Relaxed crystal structures

ScTi3N4 (C2/m), relaxed in r2SCAN:
{"group": "C2/m", "cell": {"a": 10.068, "b": 3.031, "c": 5.259, "beta": 100.02}, "sites": [["Sc", "2a", 0, 0, 0], ["Ti", "2d", 0, 0.5, 0.5], ["Ti", "4i", 0.2502, 0, 0.7463], ["N", "4i", 0.1269, 0, 0.382], ["N", "4i", 0.3704, 0, 0.131]]}
